Relaxed structures from a DFT study of the aqueous cleavage of the Si-Br bond of SiH3-Br by OH⁻; 3 further explicit waters

They can include metastable forms and fragments. Learned potentials proposed many of the starting structures.

The reactants' complex (1 Br, 10 H, 4 O and 1 Si atoms, charge -1, singlet), relaxed in B3LYP-D4 in a continuum of water:
16
pbc="F F F"
Si -0.617 -0.869 1.497
Br -1.303 -1.822 3.456
O 2.293 1.184 0.391
O 0.215 -2.045 -1.929
O 0.348 0.468 -1.209
O -1.851 1.818 -0.772
H -0.457 0.566 1.791
H 0.653 -1.532 1.157
H -1.689 -1.142 0.526
H 1.875 1.644 1.133
H 0.274 -1.075 -1.625
H 0.809 -2.527 -1.335
H 0.649 0.878 -2.033
H -1.728 2.256 0.083
H 1.522 0.906 -0.211
H -0.993 1.29 -0.919

The products' complex (1 Br, 10 H, 4 O and 1 Si atoms, charge -1, singlet), relaxed in B3LYP-D4 in a continuum of water:
16
pbc="F F F"
Si -0.101 1.815 -1.732
Br 0.084 -2.621 2.308
O -1.935 -0.632 0.606
O 0.066 0.617 -0.601
O 1.472 0.459 1.878
O 1.284 -1.958 -0.803
H 1.269 2.198 -2.138
H -0.806 2.992 -1.161
H -0.861 1.332 -2.912
H -2.431 -0.068 1.22
H -0.746 0.209 -0.176
H -1.427 -1.251 1.183
H 1.077 0.638 1.001
H 1.126 -0.429 2.101
H 0.984 -2.257 0.08
H 0.945 -1.042 -0.855
